Relaxed structures from a DFT study of TaF5 adsorbed on hydroxylated anatase TiO2(001), with 4.7 terminal OH per nm²

They can include metastable forms and reference structures, such as a clean host or a free molecule. Learned potentials proposed many of the starting structures, and made any amorphous part.

A slab (F5H12O78TaTi36), relaxed in r2SCAN+rVV10 with the first 63 atoms held:
132
Lattice="11.3252 0 0 0 11.3252 0 0 0 33" pbc="T T F"
H 8.209 0.358 5
H 1.219 0.565 5.51
H 5.074 3.08 5.616
O 7.602 0.597 5.709
H 11.316 2.146 5.725
O 0.296 0.587 5.818
O 3.492 0.589 5.821
H 3.692 1.567 5.768
H 7.426 2.144 5.76
O 11.254 3.138 5.788
O 4.137 3.077 5.883
O 7.269 3.125 5.881
O 0.017 5.879 6.621
O 3.733 5.895 6.627
O 7.56 5.909 6.598
O 11.28 9.149 6.622
O 3.805 9.166 6.598
O 7.571 9.197 6.658
Ti 11.31 4.165 7.205
Ti 3.755 10.856 7.22
Ti 7.536 10.867 7.233
Ti 3.772 4.221 7.28
Ti 7.527 4.213 7.252
Ti 11.322 10.812 7.269
Ti -0.001 7.499 7.414
Ti 3.772 7.538 7.405
Ti 7.549 7.511 7.417
O 9.453 11.131 7.65
O 5.666 11.151 7.643
O 1.909 3.917 7.657
O 9.411 4.004 7.693
O 5.644 4.198 7.778
O 5.663 7.532 7.775
O 9.434 7.519 7.785
O 1.884 7.566 7.78
O 1.871 10.9 7.752
O 3.765 3.738 9.233
O 7.541 3.722 9.218
O 11.323 3.737 9.187
O 7.551 11.246 9.197
O 11.315 11.25 9.237
O 3.781 11.277 9.204
O 3.774 7.502 9.328
O 7.546 7.479 9.333
O 11.324 7.494 9.337
Ti 1.874 3.714 9.639
Ti 9.431 3.734 9.633
Ti 5.655 11.305 9.639
Ti 9.438 11.298 9.65
Ti 5.659 3.75 9.663
Ti 1.887 7.501 9.727
Ti 5.658 7.518 9.728
Ti 9.437 7.51 9.728
Ti 1.89 11.271 9.658
O 1.877 1.839 10.058
O 5.665 1.846 10.059
O 9.434 1.844 10.06
O 1.883 5.615 10.093
O 5.657 5.631 10.125
O 9.435 5.617 10.103
O 1.894 9.389 10.119
O 5.66 9.404 10.093
O 9.427 9.398 10.096
O 1.943 3.722 11.647
O 5.649 11.284 11.61
O 9.443 11.297 11.644
O 5.662 3.726 11.692
O 9.355 3.729 11.655
O 1.862 7.499 11.698
O 5.654 7.526 11.7
O 9.459 7.506 11.691
O 1.877 11.296 11.657
Ti 5.662 9.416 12.044
Ti 1.926 1.849 12.072
Ti 5.651 1.833 12.07
Ti 9.382 1.866 12.066
Ti 1.916 5.598 12.092
Ti 5.661 5.598 12.117
Ti 9.394 5.608 12.1
Ti 1.826 9.401 12.063
Ti 9.493 9.411 12.055
O 3.755 9.434 12.443
O 7.567 9.407 12.439
O 11.323 9.439 12.444
O 3.778 1.806 12.506
O 7.53 1.766 12.471
O 11.311 1.901 12.456
O 11.323 5.506 12.467
O 3.776 5.66 12.521
O 7.535 5.659 12.546
O 5.67 1.554 14.003
O 1.903 1.826 14.05
O 1.853 9.399 14.036
O 9.474 9.359 14.034
O 5.661 9.498 13.989
O 9.373 1.866 14.053
O 1.885 5.721 14.067
O 5.64 5.725 14.093
O 9.449 5.751 14.059
Ti 0.005 1.895 14.348
Ti 7.567 9.395 14.331
Ti 3.761 9.454 14.328
Ti 11.321 5.428 14.382
Ti 7.545 1.419 14.469
Ti 3.784 1.472 14.514
Ti 3.788 6.055 14.512
Ti 0.001 9.66 14.507
Ti 7.547 6.023 14.554
O 11.288 0.048 14.693
O 11.317 3.715 14.731
F 0.023 7.473 14.861
O 3.8 7.745 15.016
O 7.485 7.745 15.068
O 3.716 11.101 15.113
O 7.629 11.081 15.086
O 3.976 2.523 15.926
O 7.268 2.473 15.968
O 7.59 5.034 16.003
H 3.849 3.502 16.074
H 7.532 4.043 16.062
O 3.716 5.089 16.082
H 6.354 2.44 16.295
F 11.273 5.678 16.437
O 0.072 9.34 16.42
O 11.148 1.852 16.515
H 3.182 5.514 16.77
H 10.838 1.035 16.923
H 10.746 2.607 16.957
Ta 0.018 7.624 17.036
F 1.871 7.175 17.05
F 9.487 7.379 17.058
F 0.059 7.827 18.878

A slab (F5H12O78TaTi36), relaxed in r2SCAN+rVV10 with the first 63 atoms held:
132
Lattice="11.3252 0 0 0 11.3252 0 0 0 33" pbc="T T F"
H 8.209 0.358 5
H 1.219 0.565 5.51
H 5.074 3.08 5.616
O 7.602 0.597 5.709
H 11.316 2.146 5.725
O 0.296 0.587 5.818
O 3.492 0.589 5.821
H 3.692 1.567 5.768
H 7.426 2.144 5.76
O 11.254 3.138 5.788
O 4.137 3.077 5.883
O 7.269 3.125 5.881
O 0.017 5.879 6.621
O 3.733 5.895 6.627
O 7.56 5.909 6.598
O 11.28 9.149 6.622
O 3.805 9.166 6.598
O 7.571 9.197 6.658
Ti 11.31 4.165 7.205
Ti 3.755 10.856 7.22
Ti 7.536 10.867 7.233
Ti 3.772 4.221 7.28
Ti 7.527 4.213 7.252
Ti 11.322 10.812 7.269
Ti -0.001 7.499 7.414
Ti 3.772 7.538 7.405
Ti 7.549 7.511 7.417
O 9.453 11.131 7.65
O 5.666 11.151 7.643
O 1.909 3.917 7.657
O 9.411 4.004 7.693
O 5.644 4.198 7.778
O 5.663 7.532 7.775
O 9.434 7.519 7.785
O 1.884 7.566 7.78
O 1.871 10.9 7.752
O 3.765 3.738 9.233
O 7.541 3.722 9.218
O 11.323 3.737 9.187
O 7.551 11.246 9.197
O 11.315 11.25 9.237
O 3.781 11.277 9.204
O 3.774 7.502 9.328
O 7.546 7.479 9.333
O 11.324 7.494 9.337
Ti 1.874 3.714 9.639
Ti 9.431 3.734 9.633
Ti 5.655 11.305 9.639
Ti 9.438 11.298 9.65
Ti 5.659 3.75 9.663
Ti 1.887 7.501 9.727
Ti 5.658 7.518 9.728
Ti 9.437 7.51 9.728
Ti 1.89 11.271 9.658
O 1.877 1.839 10.058
O 5.665 1.846 10.059
O 9.434 1.844 10.06
O 1.883 5.615 10.093
O 5.657 5.631 10.125
O 9.435 5.617 10.103
O 1.894 9.389 10.119
O 5.66 9.404 10.093
O 9.427 9.398 10.096
O 5.666 11.291 11.62
O 9.416 11.288 11.629
O 1.875 3.73 11.672
O 5.683 3.728 11.69
O 9.408 3.729 11.683
O 1.866 7.514 11.661
O 5.652 7.516 11.7
O 9.454 7.504 11.694
O 1.885 11.286 11.652
Ti 1.878 9.416 12.037
Ti 5.646 9.414 12.024
Ti 9.446 9.412 12.025
Ti 5.683 1.835 12.112
Ti 9.405 1.846 12.12
Ti 1.876 1.864 12.087
Ti 1.877 5.619 12.089
Ti 5.659 5.584 12.121
Ti 9.447 5.584 12.125
O 3.767 9.409 12.431
O 7.547 9.405 12.406
O 11.321 9.414 12.438
O 3.762 1.824 12.514
O 11.317 1.815 12.503
O 3.777 5.621 12.515
O 7.541 1.833 12.602
O 11.315 5.593 12.563
O 7.551 5.666 12.575
O 5.645 1.568 14.013
O 9.443 1.596 14.029
O 1.904 6.108 13.962
O 1.884 9.364 13.997
O 9.425 9.428 13.983
O 5.662 9.463 13.974
O 1.869 1.682 14.055
O 5.634 5.684 14.119
O 9.448 5.771 14.144
Ti 3.769 9.409 14.348
Ti 7.545 9.411 14.288
Ti 11.321 9.4 14.362
Ti 3.75 1.41 14.474
Ti 11.314 1.405 14.475
Ti 7.569 5.923 14.528
Ti 0.032 6.084 14.535
Ti 3.769 6.085 14.472
Ti 7.522 1.537 14.652
F 7.759 3.76 14.879
O 7.514 7.665 14.91
O 7.541 11.132 15.001
O 3.87 7.758 15.121
O 0.004 11.056 15.118
O 3.741 11.054 15.116
O 11.275 7.777 15.165
O 3.896 2.484 15.909
O 11.294 2.541 15.907
O 0.458 5.04 15.902
O 3.352 4.976 15.878
H 3.686 3.466 15.965
H 0.263 4.055 15.975
H 2.4 5.014 16.121
H 5.429 2.337 16.247
O 6.424 2.199 16.304
F 8.676 1.96 16.359
H 10.466 2.498 16.417
O 7.202 5.47 16.448
F 9.344 4.283 17.048
H 6.605 6.011 16.976
Ta 7.597 3.551 17.127
F 6.082 4.084 18.114
F 8.118 2.815 18.745

A slab (H12O78Ti36), relaxed in r2SCAN+rVV10 with the first 63 atoms held:
126
Lattice="11.3252 0 0 0 11.3252 0 0 0 29" pbc="T T F"
H 8.209 0.358 5
H 1.219 0.565 5.51
H 5.074 3.08 5.616
O 7.602 0.597 5.709
H 11.316 2.146 5.725
O 0.296 0.587 5.818
O 3.492 0.589 5.821
H 3.692 1.567 5.768
H 7.426 2.144 5.76
O 11.254 3.138 5.788
O 4.137 3.077 5.883
O 7.269 3.125 5.881
O 0.017 5.879 6.621
O 3.733 5.895 6.627
O 7.56 5.909 6.598
O 11.28 9.149 6.622
O 3.805 9.166 6.598
O 7.571 9.197 6.658
Ti 11.31 4.165 7.205
Ti 3.755 10.856 7.22
Ti 7.536 10.867 7.233
Ti 3.772 4.221 7.28
Ti 7.527 4.213 7.252
Ti 11.322 10.812 7.269
Ti -0.001 7.499 7.414
Ti 3.772 7.538 7.405
Ti 7.549 7.511 7.417
O 9.453 11.131 7.65
O 5.666 11.151 7.643
O 1.909 3.917 7.657
O 9.411 4.004 7.693
O 5.644 4.198 7.778
O 5.663 7.532 7.775
O 9.434 7.519 7.785
O 1.884 7.566 7.78
O 1.871 10.9 7.752
O 3.765 3.738 9.233
O 7.541 3.722 9.218
O 11.323 3.737 9.187
O 7.551 11.246 9.197
O 11.315 11.25 9.237
O 3.781 11.277 9.204
O 3.774 7.502 9.328
O 7.546 7.479 9.333
O 11.324 7.494 9.337
Ti 1.874 3.714 9.639
Ti 9.431 3.734 9.633
Ti 5.655 11.305 9.639
Ti 9.438 11.298 9.65
Ti 5.659 3.75 9.663
Ti 1.887 7.501 9.727
Ti 5.658 7.518 9.728
Ti 9.437 7.51 9.728
Ti 1.89 11.271 9.658
O 1.877 1.839 10.058
O 5.665 1.846 10.059
O 9.434 1.844 10.06
O 1.883 5.615 10.093
O 5.657 5.631 10.125
O 9.435 5.617 10.103
O 1.894 9.389 10.119
O 5.66 9.404 10.093
O 9.427 9.398 10.096
O 1.89 11.29 11.65
O 5.65 11.299 11.631
O 9.424 11.287 11.626
O 1.873 3.717 11.67
O 5.654 3.727 11.694
O 9.445 3.721 11.681
O 1.887 7.499 11.694
O 5.657 7.529 11.671
O 9.436 7.505 11.69
Ti 1.883 9.405 12.039
Ti 5.652 9.423 12.027
Ti 9.431 9.408 12.027
Ti 1.882 1.847 12.102
Ti 5.646 1.858 12.105
Ti 9.429 1.851 12.084
Ti 1.885 5.59 12.115
Ti 5.662 5.619 12.106
Ti 9.445 5.592 12.128
O 3.77 9.408 12.429
O 7.542 9.387 12.422
O 11.318 9.392 12.421
O 7.541 1.806 12.513
O 11.316 1.795 12.517
O 3.773 5.612 12.528
O 7.552 5.597 12.549
O 3.762 1.822 12.556
O 0.008 5.612 12.569
O 9.42 1.615 14.035
O 5.653 6.048 14.002
O 5.657 9.432 13.98
O 1.879 9.456 13.985
O 9.428 9.453 13.975
O 1.852 1.693 14.083
O 5.677 1.671 14.072
O 1.921 5.824 14.088
O 9.43 5.842 14.079
Ti 3.768 9.443 14.349
Ti 7.542 9.394 14.337
Ti 11.317 9.408 14.339
Ti 0 1.413 14.494
Ti 7.551 1.395 14.484
Ti 3.777 6.12 14.486
Ti 7.545 6.081 14.506
Ti 3.767 1.451 14.552
Ti 0.005 6.063 14.553
O 0.001 7.783 15.121
O 3.744 7.798 15.124
O 7.573 7.785 15.141
O 3.774 11.076 15.145
O 7.52 11.07 15.115
O 11.305 11.072 15.116
O 4.105 5.019 15.924
O 7.323 4.999 15.894
O 7.694 2.439 16.03
O 3.77 2.465 15.987
O 11.092 2.505 15.964
H 3.791 3.458 16.047
H 7.511 4.026 15.986
O 0.043 5.066 15.992
H 0.043 4.074 16.064
H 5.036 5.043 16.204
H 10.204 2.465 16.347
H 7.174 2.132 16.783
